Relaxed structures: P42/mnm MnO2(110) on I-42d CuGaSe2(101)

2 cells of MnO2(110) on 1 of CuGaSe2(101), with [001] along [010]; the film is strained by −0.1% and −2.3% in the plane and +1.1% along its normal. The learned potential PET-MAD placed the film on the substrate, for up to three pairs of terminations. DFT then relaxed up to 6 Å on each side of the interface, with the rest of the substrate held and the rest of the film rigid, and the same atoms of each slab alone.

The interface (10 Cu, 10 Ga, 28 Mn, 56 O and 20 Se atoms), relaxed in r2SCAN+rVV10:
124
Lattice="5.5943 0 0 2.7971 6.1885 0 0 0 60.48" pbc="T T F"
Se 3.815 1.667 6.973
Cu 5.514 0.382 7.663
Cu 5.272 2.949 8.259
Se 4.3 5.226 8.556
Ga 2.882 1.01 9.065
Se 1.42 2.841 9.809
Ga 2.802 4.752 10.406
Se 4.192 0.419 11.045
Cu 5.589 2.265 11.648
Se 4.217 4.126 12.272
Cu 5.594 5.989 12.895
Se 1.399 1.654 13.5
Ga 2.797 3.527 14.143
Se 6.971 5.39 14.767
Ga 5.594 1.065 15.39
Se 4.196 2.938 16.034
Cu 5.594 4.791 16.638
Se 1.42 0.466 17.262
Cu 2.797 2.329 17.886
Se 6.993 4.183 18.49
Ga 2.797 6.055 19.133
Se 4.174 1.73 19.757
Ga 5.594 3.593 20.381
Se 4.196 5.466 21.024
Cu 2.797 1.131 21.628
Se 1.42 2.994 22.252
Cu 2.797 4.858 22.876
Se 4.196 0.523 23.48
Ga 5.594 2.396 24.123
Se 4.174 4.259 24.747
Ga 5.594 6.122 25.371
Se 1.403 1.823 26.015
Cu 2.856 3.637 26.687
Se 7.031 5.508 27.198
Cu 5.592 1.201 27.872
Se 4.172 3.012 28.583
Ga 5.552 4.954 29.086
Se 1.343 0.569 29.716
Ga 2.64 2.439 30.518
Se 7.169 4.644 30.813
O 3.535 1.907 32.076
O 6.426 1.938 32.2
O 5.003 6.157 33.22
Mn 5.022 1.887 33.338
O 4.988 3.769 33.281
O 7.83 6.178 33.285
Mn 2.185 1.858 33.416
O 2.249 3.75 33.443
Mn 6.43 4.951 33.374
Mn 3.623 4.981 33.55
O 3.619 1.844 34.62
O 6.374 1.842 34.629
O 3.615 5.019 35.319
O 6.394 5.012 35.279
O 2.204 0.68 36.531
O 4.999 0.675 36.546
Mn 3.604 1.895 36.509
Mn 6.394 1.891 36.536
O 2.2 3.115 36.498
O 5.004 3.117 36.51
Mn 5.018 4.995 36.541
Mn 7.785 4.99 36.536
O 3.604 4.991 37.739
O 6.401 4.991 37.739
O 3.604 1.893 38.424
O 6.401 1.893 38.424
O 2.205 0.001 39.649
O 5.003 0.001 39.649
Mn 2.205 1.895 39.647
Mn 5.002 1.895 39.647
O 2.206 3.789 39.644
O 5.003 3.789 39.644
Mn 3.604 4.989 39.647
Mn 6.401 4.989 39.647
O 3.604 1.897 40.87
O 6.401 1.897 40.87
O 3.604 4.987 41.555
O 6.401 4.987 41.555
O 2.206 0.695 42.775
O 5.003 0.695 42.775
Mn 3.604 1.895 42.778
Mn 6.402 1.895 42.778
O 2.205 3.095 42.781
O 5.003 3.095 42.781
Mn 5.002 4.989 42.778
Mn 7.8 4.989 42.778
O 3.604 4.991 44.001
O 6.401 4.991 44.001
O 3.604 1.893 44.687
O 6.401 1.893 44.687
O 2.205 0.001 45.912
O 5.003 0.001 45.912
Mn 2.205 1.895 45.91
Mn 5.002 1.895 45.91
O 2.206 3.789 45.907
O 5.003 3.789 45.907
Mn 3.604 4.989 45.91
Mn 6.401 4.989 45.91
O 3.604 1.897 47.133
O 6.401 1.897 47.133
O 3.604 4.987 47.818
O 6.401 4.987 47.818
O 2.204 0.675 49.046
O 5.002 0.675 49.046
Mn 5.002 4.987 48.989
Mn 7.799 4.987 48.989
Mn 3.603 1.893 49.113
Mn 6.4 1.893 49.113
O 2.204 3.112 49.054
O 5.001 3.112 49.054
O 3.604 4.989 50.239
O 6.401 4.989 50.239
O 3.603 1.888 50.997
O 6.4 1.888 50.997
Mn 3.603 4.986 52.038
Mn 6.401 4.986 52.038
O 2.206 3.836 52.335
O 5.003 3.836 52.335
O 5.002 6.133 52.35
O 7.799 6.133 52.35
Mn 2.203 1.891 52.364
Mn 5 1.891 52.364
O 3.601 1.897 53.461
O 6.398 1.897 53.461

The strained slab of P42/mnm MnO2(110) alone (28 Mn and 56 O atoms), relaxed in r2SCAN+rVV10:
84
Lattice="5.5943 0 0 2.7971 6.1885 0 0 0 34.56" pbc="T T F"
O 3.609 1.892 6.692
O 6.406 1.892 6.692
Mn 2.21 1.892 7.827
Mn 5.007 1.892 7.827
O 2.21 3.805 7.762
O 5.007 3.805 7.762
O 5.007 6.166 7.762
O 7.804 6.166 7.761
Mn 3.608 4.986 8.011
Mn 6.406 4.986 8.011
O 3.609 1.893 9.143
O 6.406 1.893 9.143
O 3.609 4.985 9.791
O 6.406 4.985 9.791
O 2.21 0.664 11.023
O 5.007 0.664 11.023
Mn 3.609 1.892 10.981
Mn 6.406 1.892 10.981
O 2.21 3.119 11.024
O 5.007 3.119 11.024
Mn 5.007 4.986 11.05
Mn 7.804 4.986 11.05
O 3.609 4.988 12.241
O 6.406 4.988 12.241
O 3.609 1.889 12.927
O 6.406 1.889 12.927
Mn 2.21 1.891 14.15
Mn 5.007 1.891 14.15
O 2.211 3.785 14.147
O 5.008 3.785 14.147
Mn 3.609 4.985 14.15
Mn 6.406 4.985 14.15
O 5.008 6.185 14.152
O 7.805 6.185 14.152
O 3.609 1.893 15.373
O 6.406 1.893 15.373
O 3.609 4.984 16.058
O 6.406 4.984 16.058
O 2.211 0.691 17.278
O 5.008 0.691 17.278
Mn 3.609 1.891 17.281
Mn 6.406 1.891 17.281
O 2.21 3.091 17.283
O 5.008 3.091 17.283
Mn 5.007 4.985 17.281
Mn 7.804 4.985 17.281
O 3.609 4.988 18.504
O 6.406 4.988 18.504
O 3.609 1.889 19.189
O 6.406 1.889 19.189
Mn 2.21 1.891 20.412
Mn 5.007 1.891 20.412
O 2.211 3.785 20.409
O 5.008 3.785 20.409
Mn 3.609 4.985 20.412
Mn 6.406 4.985 20.412
O 5.008 6.185 20.414
O 7.805 6.185 20.414
O 3.609 1.893 21.635
O 6.406 1.893 21.635
O 3.609 4.984 22.32
O 6.406 4.984 22.32
O 2.209 0.671 23.548
O 5.006 0.671 23.548
Mn 5.007 4.984 23.492
Mn 7.804 4.984 23.492
Mn 3.608 1.889 23.616
Mn 6.405 1.889 23.616
O 2.209 3.108 23.556
O 5.006 3.108 23.556
O 3.609 4.986 24.742
O 6.406 4.986 24.742
O 3.608 1.885 25.5
O 6.405 1.885 25.5
Mn 3.608 4.982 26.541
Mn 6.405 4.982 26.541
O 2.211 3.832 26.838
O 5.008 3.832 26.838
Mn 2.208 1.887 26.867
Mn 5.005 1.887 26.867
O 5.006 6.129 26.852
O 7.804 6.129 26.852
O 3.606 1.893 27.963
O 6.403 1.893 27.963

The interface (10 Cu, 10 Ga, 28 Mn, 56 O and 20 Se atoms), relaxed in r2SCAN+rVV10:
124
Lattice="5.5943 0 0 2.7971 6.1885 0 0 0 60.48" pbc="T T F"
Se 4.212 5.305 7.028
Se 6.908 2.914 8.039
Ga 2.404 0.838 8.216
Ga 2.785 4.657 8.813
Se 4.281 0.423 9.592
Cu 5.707 2.336 10.032
Se 4.198 4.105 10.729
Cu 5.562 5.978 11.345
Se 1.393 1.666 11.964
Ga 2.797 3.527 12.605
Se 6.971 5.39 13.228
Ga 5.594 1.065 13.852
Se 4.196 2.938 14.495
Cu 5.594 4.791 15.1
Se 1.42 0.466 15.723
Cu 2.797 2.329 16.347
Se 6.993 4.183 16.952
Ga 2.797 6.055 17.595
Se 4.174 1.73 18.219
Ga 5.594 3.593 18.842
Se 4.196 5.466 19.485
Cu 2.797 1.131 20.09
Se 1.42 2.994 20.714
Cu 2.797 4.858 21.338
Se 4.196 0.523 21.942
Ga 5.594 2.396 22.585
Se 4.174 4.259 23.209
Ga 5.594 6.122 23.833
Se 1.399 1.806 24.476
Cu 2.797 3.66 25.08
Se 7.014 5.523 25.704
Cu 5.669 1.137 26.381
Se 4.213 2.991 26.852
Ga 5.577 4.87 27.556
Se 1.345 0.487 28.317
Ga 2.846 2.363 28.752
Se 7.049 4.266 29.376
Cu 2.866 6.102 30.343
Se 4.203 1.832 30.6
Cu 5.471 3.732 31.121
O 3.28 5.27 32.052
O 6.056 5.287 32.075
O 1.874 3.334 33.112
O 4.738 3.361 33.107
O 1.873 0.939 33.24
O 4.715 0.92 33.344
Mn 3.3 2.137 33.334
Mn 7.485 5.229 33.304
Mn 4.672 5.285 33.326
Mn 6.103 2.132 33.497
O 3.277 5.195 34.564
O 6.076 5.207 34.565
O 3.279 2.212 35.261
O 6.085 2.22 35.281
O 1.881 0.306 36.448
O 4.677 0.306 36.452
Mn 1.898 2.188 36.505
Mn 4.664 2.184 36.492
O 1.883 4.06 36.499
O 4.675 4.059 36.497
Mn 3.278 5.272 36.48
Mn 6.076 5.272 36.473
O 3.282 2.182 37.7
O 6.079 2.182 37.7
O 3.282 5.272 38.385
O 6.079 5.272 38.385
O 1.884 0.98 39.605
O 4.681 0.98 39.605
Mn 3.282 2.18 39.608
Mn 6.079 2.18 39.608
O 1.883 3.38 39.61
O 4.68 3.38 39.61
Mn 4.68 5.274 39.608
Mn 7.477 5.274 39.608
O 3.282 5.276 40.831
O 6.079 5.276 40.831
O 3.282 2.178 41.516
O 6.079 2.178 41.516
O 1.883 0.286 42.741
O 4.68 0.286 42.741
Mn 1.883 2.18 42.739
Mn 4.68 2.18 42.739
O 1.884 4.074 42.736
O 4.681 4.074 42.736
Mn 3.282 5.274 42.739
Mn 6.079 5.274 42.739
O 3.282 2.182 43.962
O 6.079 2.182 43.962
O 3.282 5.272 44.647
O 6.079 5.272 44.647
O 1.884 0.98 45.868
O 4.681 0.98 45.868
Mn 3.282 2.18 45.87
Mn 6.079 2.18 45.87
O 1.883 3.38 45.873
O 4.68 3.38 45.873
Mn 4.68 5.274 45.87
Mn 7.477 5.274 45.87
O 3.282 5.276 47.094
O 6.079 5.276 47.094
O 3.282 2.178 47.779
O 6.079 2.178 47.779
O 1.882 0.303 49.015
O 4.679 0.303 49.015
Mn 1.883 2.178 48.95
Mn 4.68 2.178 48.95
O 1.882 4.054 49.006
O 4.679 4.054 49.006
Mn 3.281 5.272 49.074
Mn 6.078 5.272 49.074
O 3.281 2.18 50.2
O 6.079 2.18 50.2
O 3.281 5.267 50.958
O 6.078 5.267 50.958
Mn 3.281 2.176 51.999
Mn 6.078 2.176 51.999
O 1.883 1.026 52.296
O 4.681 1.026 52.296
O 1.882 3.324 52.311
O 4.679 3.324 52.311
Mn 4.678 5.27 52.325
Mn 7.475 5.27 52.325
O 3.279 5.276 53.422
O 6.076 5.276 53.422
